Relaxed structures: amorphous SiO2/HfO2 with an oxide layer of 50% Ta and 50% Zr

Each slab has the added oxide between SiO2 below and HfO2 above. Learned potentials melted, quenched and relaxed it. DFT then relaxed only its middle, for up to 12 steps.

A slab (Hf24O114Si24Ta4Zr4), relaxed in r2SCAN:
170
Lattice="10.5 0 0 0 10.5 0 0 0 29" pbc="T T F"
O 6.418 1.572 5.069
O 6.151 4.342 5.095
O 4.098 6.416 5.07
O 1.29 6.825 5.114
O 8.534 3.008 5.242
O 9.166 7.465 5.214
O 7.341 9.453 5.376
O 0.769 2.7 5.641
Si 6.956 3.012 5.638
O 6.619 6.899 5.646
O 4.811 10.078 5.634
O 10.021 4.987 5.704
Si 5.498 5.743 5.702
Si 6.309 0.128 5.828
Si 10.364 6.546 5.844
Si 2.75 7.057 5.809
Si 7.791 7.989 5.929
Si 9.867 3.431 6.049
O 2.774 8.665 6.04
O 2.642 0.963 6.099
Si 3.431 10.082 6.463
Si 2.055 2.389 6.597
O 3.116 3.634 6.618
O 5.06 5.32 7.209
O 2.64 6.227 7.203
O 6.863 2.955 7.272
O 6.517 0.387 7.413
O 10.346 6.828 7.455
O 8.091 8.083 7.537
O 9.66 3.035 7.624
Si 3.524 4.917 7.562
O 3.594 10.123 8.069
O 1.585 2.335 8.155
Si 6.589 1.735 8.299
Si 9.029 7.041 8.376
O 8.13 5.674 8.55
Si 0.193 2.825 8.859
O 5.199 1.451 9.09
O 3.402 4.63 9.138
Si 4.593 10.441 9.333
O 7.666 2.006 9.432
O 8.689 10.143 9.698
O 0.16 4.162 9.802
O 9.571 7.672 9.76
O 10.194 1.668 9.858
O 5.867 4.422 9.924
Si 7.153 5.431 9.893
O 5.717 9.355 9.89
Si 8.72 1.152 10.251
O 6.559 6.89 10.313
Si 4.305 4.285 10.448
O 3.565 0.118 10.543
Si 9.272 8.977 10.657
O 3.83 2.804 10.918
O 8.221 4.77 10.921
Si 6.412 8.358 11.016
Si 9.803 4.497 11.152
O 0.05 9.598 11.439
Si 3.315 1.396 11.472
O 7.971 8.65 11.573
O 1.718 1.356 11.715
O 4.025 5.212 11.738
O 8.364 1.309 11.831
O 10.4 5.79 11.907
O 9.912 3.312 12.254
Si 0.887 0.132 12.391
O 5.724 8.386 12.464
O 4.149 1.068 12.839
Si 9.264 2.035 12.998
O 2.006 9.806 13.19
O 10.36 0.895 13.388
O 3.292 7.441 13.517
O 0.698 7.625 13.644
Zr 3.995 5.601 13.683
Ta -0.001 5.857 13.816
O 5.981 5.914 13.843
O 6 3.03 13.985
Si 2.082 8.394 13.951
O 1.212 4.586 14.16
Zr 6.675 7.8 14.157
O 3.564 3.613 14.32
Ta 4.578 1.904 14.427
O 8.616 2.454 14.417
O 8.768 5.364 14.365
O 8.531 8.223 14.948
Zr 7.053 4.359 15.079
O 5.429 0.727 15.537
O 5.498 8.273 15.591
O 2.153 8.787 15.559
O 2.879 1.584 15.704
O 2.808 5.857 15.654
Hf 2.349 3.875 15.923
O 0.151 6.578 15.908
O 0.304 0.371 16.207
O 5.32 4.944 16.223
O 7.268 6.384 16.196
Zr 9.129 1.542 16.268
Ta 8.95 7.19 16.482
O 0.555 3.443 16.59
Ta 2.069 0.123 16.746
O 7.168 3.192 16.689
O 7.759 0.339 16.752
Hf 1.873 7.159 16.901
Hf 5.512 6.976 17.164
Hf 5.808 0.084 17.468
O 3.883 9.846 17.514
O 3.38 4.004 17.724
O 9.067 8.451 17.797
Hf 5.567 3.737 17.912
O 3.64 7.073 17.855
O 9.076 5.47 17.957
O 4.852 1.829 18.136
O 9.418 2.25 18.132
O 1.654 8.865 18.155
O 1.894 1.159 18.266
O 6.264 8.572 18.296
Hf 0.063 4.038 18.437
O 1.303 5.818 18.371
O 6.104 5.706 18.683
O 6.838 0.359 19.266
Hf 3.279 8.884 19.297
O 6.907 3.427 19.419
Hf 3.183 2.057 19.489
Hf 2.942 5.287 19.481
Hf 8.046 9.049 19.482
Hf 8.14 1.841 19.63
Hf 7.884 5.344 19.602
O 1.646 3.595 19.654
O 4.238 3.769 20.043
O 9.237 0.088 20.069
O 3.829 0.174 20.078
O 9.302 3.813 20.095
O 8.651 7.188 20.082
O 3.772 7.115 20.166
O 2.767 1.925 21.703
O 8.017 1.925 21.706
O 2.767 5.427 21.703
O 8.017 5.426 21.705
O 2.768 8.925 21.703
O 8.018 8.924 21.705
O 0.045 1.922 21.905
O 5.296 1.924 21.901
O 0.045 5.422 21.904
O 5.296 5.424 21.9
O 0.046 8.923 21.902
O 5.295 8.925 21.9
Hf 4.185 0.176 22.187
Hf 9.434 0.171 22.19
Hf 4.184 3.675 22.186
Hf 9.433 3.672 22.191
Hf 4.183 7.174 22.186
Hf 9.433 7.172 22.191
Hf 1.52 1.922 23.29
Hf 6.77 1.923 23.291
Hf 1.521 5.421 23.29
Hf 6.77 5.423 23.291
Hf 1.522 8.921 23.289
Hf 6.769 8.924 23.29
O 0.376 0.171 23.716
O 2.818 0.174 23.66
O 5.625 0.175 23.712
O 8.066 0.173 23.663
O 0.375 3.672 23.718
O 2.816 3.674 23.659
O 5.625 3.675 23.714
O 8.066 3.675 23.664
O 0.377 7.172 23.715
O 2.817 7.175 23.662
O 5.625 7.175 23.712
O 8.066 7.175 23.665

A slab (Hf24O114Si24Ta4Zr4), relaxed in r2SCAN:
170
Lattice="10.5 0 0 0 10.5 0 0 0 30" pbc="T T F"
O 2.559 4.74 5.427
O 4.433 6.752 5.441
O 5.259 4.156 5.497
O 10.474 4.151 5.764
Si 4.066 5.213 5.875
O 2.59 8.597 5.874
O 5.133 9.379 5.937
O 5.955 1.586 5.981
O 7.864 3.404 6.175
O 10.284 9.016 6.152
Si 4.122 8.143 6.28
Si 6.244 3.152 6.361
Si 1.242 4.993 6.379
O 0.971 6.608 6.41
O 7.634 10.082 6.438
Si 6.064 0.06 6.595
Si 1.165 8.214 6.581
Si 9.262 3.897 6.839
Si 8.955 9.348 7.077
O 3.843 5.244 7.474
O 9.126 5.378 7.481
O 8.441 7.936 7.651
O 5.896 3.523 7.907
O 1.379 4.453 7.93
O 4.256 7.725 7.878
O 5.434 0.229 8.095
O 9.848 2.943 8.053
O 1.408 8.662 8.114
O 6.817 6.023 8.255
Si 8.358 6.497 8.331
O 9.446 10.3 8.291
Si 3.867 6.323 8.668
Si 0.545 3.571 9.028
Si 6.134 4.733 8.968
O 2.546 6.676 9.493
Si 1.803 8.122 9.598
Si 5.787 10.434 9.636
O 4.851 5.483 9.672
O 7.294 0.451 9.811
Si 8.843 10.492 9.794
O 1.513 2.553 9.883
O 8.852 6.621 9.855
O 5.459 8.883 10.105
O 7.062 4.151 10.17
O 2.753 9.222 10.281
O 0.226 4.47 10.375
O 9.638 1.203 10.511
O 0.575 7.841 10.587
O 4.674 0.522 10.706
O 8.878 9.138 10.677
Si 9.512 7.663 10.908
Si 4.173 9.454 11.007
Si 1.253 3.476 11.238
Si 6.946 3.81 11.746
O 2.617 4.105 11.789
Si 9.434 1.852 11.973
O 7.992 2.6 12.07
O 5.363 3.641 12.073
O 0.271 2.749 12.332
O 9.27 7.106 12.417
O 4.131 8.88 12.489
Si 3.98 4.302 12.679
O 7.492 4.974 12.752
O 9.488 0.635 13.021
O 6.755 7.794 13.022
O 4.18 5.814 13.158
Ta 7.957 6.493 13.694
Zr 4.973 7.635 13.806
O 3.644 3.236 13.899
O 7.283 10.346 14.23
Si 8.886 10.446 14.323
O 9.665 9.033 14.664
O 6.288 6.346 15.026
O 5.167 9.094 15.209
O 8.919 6.035 15.27
O 5.335 1.261 15.441
Si 6.157 10.324 15.436
O 1.244 10.465 15.377
O 9.245 0.914 15.605
Ta 4.155 2.723 15.594
O 1.533 7.763 15.588
Si 0.536 9.042 15.645
Zr 0.719 1.843 16.036
O 2.385 4.915 15.958
O 10.217 3.59 16.235
O 5.021 4.087 16.384
O 2.684 2.17 16.574
Ta 2.2 6.402 16.845
O 7.045 10.283 16.795
Hf 5.87 5.935 16.927
Zr 9.267 5.081 17.022
O 4.048 7.017 17.062
O 10.355 9.029 17.166
Hf 8.872 10.491 17.448
O 7.334 4.461 17.516
O 7.189 7.345 17.529
O 0.354 6.316 17.645
O 0.07 1.312 17.777
O 2.546 6.139 18.877
O 8.403 1.166 19.009
O 9.257 3.747 18.997
O 8.703 9.055 19.003
O 5.442 1.354 19.097
Zr 7.108 2.907 19.052
O 1.991 3.634 19.133
O 5.263 3.818 19.106
O 5.535 6.407 19.137
Hf 10.498 7.881 19.117
O 1.949 8.654 19.093
O 5.536 8.919 19.117
O 8.849 6.506 19.218
O 2.099 1.137 19.357
Ta 7.111 7.747 19.404
Hf 3.798 7.764 19.367
Hf 0.384 2.5 19.48
Hf 3.714 2.501 19.581
Hf 2.01 5.148 20.598
Hf 1.919 10.185 20.648
Hf 5.496 10.477 20.61
O 7.27 4.076 20.675
Hf 5.422 5.115 20.701
Hf 9.106 5.112 20.654
O 0.053 9.301 20.654
Hf 8.778 10.48 20.703
O 3.732 9.285 20.793
O 0.331 6.57 20.864
O 7.188 9.223 20.901
O 0.292 4.017 20.977
O 3.685 3.993 21.02
O 0.055 1.3 21.059
O 3.748 6.582 21.077
O 7.129 6.6 21.073
O 3.849 1.305 21.177
O 7.169 1.309 21.159
O 1.961 0.171 22.764
O 5.459 0.172 22.764
O 8.962 0.172 22.765
O 1.959 5.423 22.762
O 5.46 5.423 22.763
O 8.962 5.422 22.761
O 1.96 2.697 22.956
O 5.46 2.698 22.958
O 8.958 2.698 22.956
O 1.959 7.949 22.954
O 5.46 7.949 22.957
O 8.96 7.948 22.956
Hf 0.208 1.583 23.246
Hf 3.71 1.582 23.247
Hf 7.209 1.583 23.247
Hf 0.209 6.833 23.245
Hf 3.709 6.834 23.245
Hf 7.209 6.834 23.245
Hf 1.96 4.169 24.345
Hf 5.46 4.169 24.346
Hf 8.96 4.17 24.346
Hf 1.96 9.418 24.346
Hf 5.461 9.419 24.348
Hf 8.961 9.419 24.348
O 0.211 0.213 24.721
O 3.71 0.213 24.722
O 7.21 0.211 24.721
O 0.209 5.463 24.719
O 3.709 5.463 24.719
O 7.212 5.462 24.719
O 0.209 3.022 24.769
O 3.71 3.022 24.772
O 7.209 3.021 24.774
O 0.21 8.271 24.77
O 3.709 8.271 24.771
O 7.21 8.271 24.773

A slab (Hf24O114Si24Ta4Zr4), relaxed in r2SCAN:
170
Lattice="10.5 0 0 0 10.5 0 0 0 29" pbc="T T F"
O 8.712 0.802 5.009
O 0.924 1.578 5.124
O 3.571 0.845 5.176
O 3.072 6.178 5.165
O 9.361 3.34 5.251
O 2.744 3.464 5.265
O 6.132 10.405 5.407
O 8.337 8.736 5.45
Si 9.87 1.815 5.589
O 0.664 5.128 5.572
O 4.128 8.732 5.635
Si 2.43 1.911 5.693
O 8.807 6.131 5.66
Si 2.249 4.91 5.813
Si 7.721 10.218 5.753
Si 4.583 10.281 5.934
Si 9.651 4.77 5.995
Si 3.612 7.319 6.221
Si 8.448 7.494 6.491
O 4.711 6.505 7.099
O 9.931 1.533 7.192
O 7.008 7.413 7.185
O 2.352 7.602 7.231
O 2.51 1.845 7.32
O 2.392 4.998 7.438
O 7.852 10.403 7.365
O 4.439 0.126 7.537
O 9.295 4.494 7.567
O 9.434 7.773 7.769
O 7.606 2.42 7.861
O 6.715 4.896 7.949
Si 8.604 1.15 8.046
Si 6.062 6.389 7.96
Si 3.667 1.329 8.339
Si 7.96 3.932 8.32
Si 2.115 6.365 8.27
O 4.771 2.489 8.715
O 0.651 6.309 8.943
Si 9.878 7.25 9.209
O 4.687 4.934 9.368
O 5.747 7.104 9.415
O 9.128 0.835 9.51
O 3.021 6.777 9.575
O 3.108 0.675 9.758
O 8.213 3.957 9.921
Si 4.571 3.48 9.967
O 10.14 8.606 10.038
Si 4.475 6.36 10.101
O 8.771 6.45 10.087
O 3.075 3.438 10.604
Si 9.554 1.296 10.982
Si 8.43 5.158 10.998
O 0.037 2.558 11.123
O 5.629 3.289 11.186
Si 3.478 0.426 11.337
O 5.088 0.504 11.5
Si 9.818 9.054 11.536
O 10.346 0.076 11.692
O 8.176 1.704 11.695
O 4.587 6.185 11.697
O 9.615 4.811 12.044
O 7.158 5.379 11.963
O 8.239 9.169 11.997
O 2.99 9.51 12.017
Si 2.818 3.195 12.188
O 2.82 1.571 12.32
Zr 6.389 1.708 12.362
Si 10.484 3.522 12.43
O 10.493 8.017 12.545
O 1.5 3.928 12.724
Ta 5.512 4.974 12.873
O 3.936 3.911 13.09
Si 7.487 9.382 13.41
O 6.232 8.423 13.479
Si 2.838 9.066 13.567
O 7.061 0.384 13.844
O 9.994 2.738 13.782
O 6.297 3.212 13.794
O 3.094 7.485 13.972
O 1.443 9.511 14.275
O 5.513 5.973 14.417
Zr 10.443 8.109 14.493
O 8.526 8.993 14.71
O 3.906 9.712 14.663
O 0.485 6.311 14.795
Hf 5.031 7.888 14.931
O 4.356 2.215 15.559
O 8.067 3.513 15.633
Ta 6.134 2.747 15.726
Ta 9.684 2.76 15.651
O 3.022 4.719 15.734
Hf 2.13 6.378 15.914
O 1.828 1.133 16.081
O 9.529 0.992 16.336
O 0.477 3.961 16.319
O 0.901 8.296 16.413
Zr 2.392 9.814 16.382
Hf 7.849 10.04 16.435
Zr 2.676 2.927 16.467
O 3.659 7.704 16.528
O 6.202 8.682 16.519
O 6.793 1.195 16.595
O 5.836 4.197 16.806
O 1.425 6.185 17.892
O 9.051 9.464 17.867
O 3.737 9.777 18.02
O 9.224 2.973 18.105
O 3.687 3.035 18.183
O 9.305 6.313 18.183
Hf 4.966 8.075 18.24
O 1.141 9.95 18.223
O 1.204 2.672 18.273
Hf 0.12 4.55 18.442
Hf 0.079 8.072 18.421
O 4.324 6.176 18.465
Hf 10.38 1.081 18.563
Hf 5.308 4.211 18.739
O 6.289 2.531 19.148
O 6.782 7.57 19.089
O 6.965 4.929 19.682
Ta 8.135 6.501 19.749
Hf 8.031 2.972 19.793
Hf 2.74 6.253 19.767
O 1.586 7.99 19.766
Hf 2.666 9.933 19.806
Hf 2.586 2.671 19.87
O 1.521 4.605 19.891
O 1.323 1.025 20.087
O 9.173 1.271 20.109
O 4.086 8.195 20.132
O 9.378 4.663 20.18
O 9.42 7.895 20.197
O 3.858 1.077 20.251
O 4.004 4.485 20.312
O 2.857 2.847 21.888
O 8.112 2.865 21.887
O 2.863 6.337 21.894
O 8.115 6.365 21.886
O 2.856 9.86 21.897
O 8.109 9.854 21.895
O 0.134 2.858 22.089
O 5.386 2.856 22.075
O 0.142 6.359 22.086
O 5.388 6.353 22.077
O 0.135 9.856 22.102
O 5.381 9.857 22.091
Hf 4.265 1.108 22.378
Hf 9.522 1.109 22.38
Hf 4.266 4.603 22.372
Hf 9.522 4.611 22.373
Hf 4.274 8.102 22.375
Hf 9.522 8.106 22.385
Hf 1.606 2.854 23.477
Hf 6.85 2.861 23.468
Hf 1.605 6.35 23.479
Hf 6.856 6.356 23.468
Hf 1.607 9.854 23.485
Hf 6.853 9.858 23.476
O 8.142 1.115 23.842
O 2.896 4.594 23.848
O 8.143 4.615 23.839
O 2.897 8.098 23.842
O 0.455 1.109 23.91
O 2.896 1.107 23.854
O 5.703 1.113 23.901
O 0.453 4.609 23.906
O 5.701 4.607 23.897
O 0.457 8.101 23.915
O 5.707 8.104 23.899
O 8.145 8.107 23.851

A slab (Hf24O114Si24Ta4Zr4), relaxed in r2SCAN:
170
Lattice="10.5 0 0 0 10.5 0 0 0 30" pbc="T T F"
O 4.519 5.859 5.4
O 6.736 7.377 5.539
O 4.384 8.617 5.502
O 4.951 3.143 5.734
O 5.227 0.574 5.936
O 8.844 5.83 5.877
Si 5.155 7.275 5.923
O 8.979 3.137 6.076
O 2.621 10.382 6.189
O 0.638 4.596 6.333
Si 4.517 4.554 6.391
Si 4.161 9.939 6.408
Si 8.043 7.101 6.474
O 9.036 8.365 6.536
O 8.569 0.456 6.582
O 1.422 2.11 6.644
Si 9.541 4.578 6.593
Si 5.426 1.963 6.751
Si 8.461 1.982 7.098
O 3.075 4.313 7.084
Si 1.598 0.597 7.224
Si 1.624 3.633 7.198
O 6.899 2.22 7.317
Si 9.264 9.726 7.372
O 0.322 10.137 7.417
O 5.689 4.797 7.498
O 5.017 7.252 7.549
O 7.51 6.721 7.971
O 4.37 9.854 8.047
O 4.508 1.939 8.105
O 9.303 4.631 8.226
Si 6.006 6.187 8.27
O 9.339 2.092 8.479
O 2.257 0.732 8.703
O 1.1 3.578 8.751
O 8.564 9.489 8.839
Si 3.866 0.668 8.889
Si 10.008 3.449 9.111
O 5.795 5.976 9.842
O 0.976 6.622 10.214
Si 8.308 9.029 10.371
O 4.119 0.913 10.485
O 7.727 7.541 10.523
O 9.759 3.566 10.655
Si 6.843 6.304 11.03
O 7.267 10.148 10.957
O 7.574 2.292 11.394
O 7.626 4.945 11.393
O 9.597 8.924 11.397
Si 1.86 6.634 11.456
O 3.464 6.969 11.54
Si 8.485 3.604 11.637
Si 7.142 0.867 12.012
Si 4.106 1.396 12.036
O 1.792 5.087 12.327
O 6.026 6.822 12.321
O 3.607 2.949 12.382
O 5.621 1.08 12.563
O 1.254 7.71 12.624
Si 10.152 7.947 12.563
Si 4.489 6.821 12.777
O 3.073 0.481 12.889
O 9.243 3.562 13.047
O 9.575 6.484 12.983
Si 3.009 4.271 13.142
O 8.179 0.472 13.212
O 0.442 0.59 13.307
O 4.183 5.346 13.43
Zr 10.492 4.881 13.773
Si 9.539 0.057 13.929
O 4.315 8.016 13.867
Si 1.911 0.359 13.993
O 9.818 8.891 13.968
O 2.167 4.07 14.541
O 2.035 9.365 14.681
O 2.061 1.358 15.239
O 9.301 4.358 15.368
O 9.447 0.515 15.47
O 0.708 6.006 15.481
Ta 3.79 8.584 15.622
Zr 0.582 8.099 15.708
O 2.615 7.305 16.264
O 4.49 5.34 16.409
O 5.378 7.916 16.423
Hf 2.5 4.927 16.489
O 9.384 7.332 16.483
O 7.438 5.651 16.712
O 3.676 10.104 16.738
Ta 9.492 5.489 16.775
O 3.252 3.103 17.142
Zr 2.336 1.275 17.184
Ta 9.008 0.92 17.269
Ta 5.83 6.242 17.27
O 0.668 9.191 17.288
O 7.909 2.379 17.429
O 0.678 4.534 17.435
O 7.735 9.996 17.392
O 0.366 1.691 17.614
O 9.059 4.946 18.697
O 2.807 5.25 18.693
O 5.778 4.929 18.841
O 5.941 7.47 18.921
O 2.383 10.429 18.998
O 9.447 10.387 19.015
O 5.693 2.406 19.161
Hf 0.428 3.528 19.18
O 2.288 7.828 19.182
O 9.29 7.788 19.186
Hf 7.577 9.103 19.168
O 5.709 10.069 19.176
O 2.251 2.546 19.282
Hf 7.458 3.498 19.279
Hf 4.026 3.672 19.324
Hf 0.557 8.963 19.33
Zr 3.985 9.084 19.442
O 9.253 2.508 19.474
O 0.58 5.125 20.426
Hf 2.355 6.285 20.491
Hf 5.864 6.241 20.648
Hf 9.269 6.313 20.563
Hf 5.769 1.009 20.666
Hf 2.268 1.087 20.727
O 7.556 5.059 20.718
Hf 9.362 0.994 20.768
O 4.092 5.079 20.838
O 7.602 10.376 20.755
O 0.593 10.317 20.891
O 4.136 7.646 20.985
O 3.975 10.353 20.986
O 0.564 2.364 21.148
O 4.03 2.387 21.085
O 7.418 2.379 21.089
O 0.537 7.572 21.053
O 7.499 7.604 21.056
O 2.293 6.478 22.746
O 9.285 6.475 22.747
O 2.297 1.222 22.771
O 5.789 1.22 22.772
O 9.284 1.22 22.773
O 5.786 6.473 22.75
O 2.295 9.005 22.944
O 5.798 9.003 22.947
O 9.293 9.003 22.945
O 2.293 3.748 22.956
O 5.789 3.746 22.966
O 9.289 3.745 22.962
Hf 0.544 7.888 23.224
Hf 4.045 7.886 23.226
Hf 7.543 7.885 23.229
Hf 0.541 2.634 23.253
Hf 4.04 2.631 23.258
Hf 7.538 2.632 23.259
Hf 2.292 5.226 24.335
Hf 5.789 5.226 24.342
Hf 9.29 5.226 24.337
Hf 2.296 10.464 24.348
Hf 9.294 10.464 24.35
Hf 5.796 10.464 24.351
O 0.543 1.259 24.723
O 4.042 1.258 24.733
O 7.538 1.26 24.734
O 0.54 6.518 24.696
O 4.038 6.518 24.703
O 7.538 6.519 24.705
O 0.543 4.079 24.771
O 4.037 4.076 24.778
O 7.541 4.079 24.777
O 0.545 9.316 24.762
O 4.047 9.314 24.762
O 7.547 9.315 24.768

A slab (Hf24O114Si24Ta4Zr4), relaxed in r2SCAN:
170
Lattice="10.5 0 0 0 10.5 0 0 0 29" pbc="T T F"
O 7.79 6.24 5.036
O 10.41 6.859 5.026
O 4.939 6.402 5.088
O 6.233 4.165 5.261
O 9.533 4.225 5.366
O 2.525 7.428 5.411
O 0.733 9.463 5.397
O 2.498 0.951 5.576
Si 6.339 5.727 5.591
Si 9.263 5.832 5.619
O 10.414 1.648 5.682
O 7.831 2.153 5.658
Si 0.988 7.881 5.746
O 5.089 1.95 5.82
Si 1.001 0.464 6.024
Si 6.422 2.822 6.128
Si 9.294 2.764 6.092
Si 3.802 6.824 6.203
Si 3.625 1.691 6.487
O 2.949 3.075 6.974
O 3.467 5.588 7.236
O 6.349 5.993 7.198
O 9.305 6.053 7.243
O 4.55 7.909 7.168
O 0.857 7.606 7.349
O 0.977 0.293 7.63
O 1.061 4.887 7.585
O 3.947 0.714 7.721
O 9.174 3.035 7.715
O 6.599 3.22 7.715
O 7.126 8.416 7.673
Si 2.572 4.368 7.848
Si 5.906 7.375 7.903
Si 0.24 6.236 7.979
O 9.079 9.995 8.361
O 6.504 0.295 8.466
Si 7.905 3.385 8.693
Si 7.565 9.588 8.692
Si 0.094 10.316 8.904
Si 4.95 0.426 8.965
O 2.886 4.127 9.375
O 5.341 7.027 9.366
O 8.259 4.705 9.526
O 10.285 6.397 9.512
O 0.766 8.998 9.57
O 4.55 9.5 9.577
O 7.859 2.29 9.973
O 0.176 0.931 10.101
O 4.762 1.484 10.195
Si 4.539 8.076 10.305
O 7.455 9.307 10.27
Si 8.986 5.879 10.355
O 7.729 6.844 10.56
O 2.993 7.79 10.601
Si 1.672 8.706 10.878
Si 2.559 4.044 10.952
O 1.958 2.528 11.161
O 1.435 5.136 11.314
Si 7.118 8.107 11.283
Si 1.233 1.102 11.354
O 2.099 10.204 11.41
Si 7.773 2.293 11.601
O 5.522 8.017 11.601
O 3.87 4.497 11.748
Si 5.042 1.588 11.804
O 9.563 5.793 11.857
O 0.832 7.781 11.896
O 6.249 2.763 11.98
Si 0.603 6.187 12.216
O 5.693 0.197 12.327
O 8.851 3.319 12.305
O 8.129 1.009 12.605
O 7.77 8.514 12.717
O 0.466 1.126 12.799
O 4 2.09 12.86
Zr 4.666 4.009 13.515
Ta 9.701 2.247 13.637
Ta 6.829 9.867 13.604
O 0.906 5.99 13.757
O 5.484 8.894 14.372
O 4.987 5.866 14.473
O 3.076 3.788 14.636
O 0.225 3.424 14.673
O 8.803 1.863 15.199
O 5.548 3.094 15.228
Hf 1.599 5.007 15.304
O 7.799 9.84 15.258
O 2.671 6.843 15.62
Zr 4.785 7.416 15.629
O 10.126 8.282 15.889
O 6.907 7.244 16.216
O 3.131 1.585 16.443
Zr 1.656 8.396 16.426
O 3.466 9.21 16.355
Ta 4.211 3.101 16.499
Ta 8.367 8.447 16.463
O 0.03 5.094 16.591
Hf 9.54 3.156 16.666
O 2.939 4.539 16.914
O 0.509 2.613 17.717
O 4.907 6.916 17.846
Hf 3.434 0.266 17.94
O 5.193 1.826 17.876
O 8.259 1.987 17.926
O 5.166 4.337 17.988
O 8.467 4.514 17.994
O 1.491 7.157 18.019
O 8.237 9.612 17.959
O 1.595 9.783 18.014
O 8.638 7.112 18.054
O 5.222 9.774 18.183
Hf 6.764 5.852 18.347
Zr 6.83 0.656 18.513
Hf 10.275 5.778 18.547
Hf 3.235 5.736 18.582
O 1.494 4.808 19.005
O 3.1 2.062 19.316
Hf 1.223 2.892 19.623
Hf 4.979 3.119 19.686
Hf 8.473 3.113 19.729
O 6.728 7.288 19.724
Hf 4.989 8.429 19.686
Hf 1.46 8.592 19.704
Hf 8.636 8.509 19.751
O 10.318 7.28 19.936
O 3.255 7.355 19.862
O 6.692 1.985 20.035
O 6.723 4.602 20.029
O 3.3 9.86 20.032
O 10.066 2.005 20.129
O 9.907 4.588 20.144
O 3.673 4.636 20.166
O 10.225 9.73 20.154
O 6.862 9.821 20.157
O 1.498 3.421 21.799
O 4.996 3.42 21.798
O 8.497 3.421 21.8
O 1.495 8.671 21.8
O 4.997 8.671 21.802
O 8.497 8.671 21.802
O 1.498 0.696 21.994
O 5 0.695 21.994
O 8.497 0.695 21.999
O 1.5 5.946 21.992
O 4.997 5.946 21.995
O 8.498 5.944 21.998
Hf 3.248 4.832 22.283
Hf 6.746 4.832 22.283
Hf 10.249 4.832 22.283
Hf 3.248 10.083 22.284
Hf 6.747 10.082 22.288
Hf 10.248 10.082 22.286
Hf 1.499 2.168 23.382
Hf 4.998 2.167 23.382
Hf 8.498 2.167 23.383
Hf 1.499 7.416 23.382
Hf 4.997 7.417 23.384
Hf 8.499 7.417 23.384
O 3.249 1.02 23.808
O 6.747 1.02 23.813
O 10.248 1.019 23.809
O 3.247 3.46 23.755
O 6.744 3.459 23.754
O 10.248 3.458 23.753
O 3.248 6.269 23.811
O 6.746 6.27 23.808
O 10.251 6.267 23.808
O 3.244 8.71 23.754
O 6.747 8.709 23.759
O 10.248 8.707 23.756
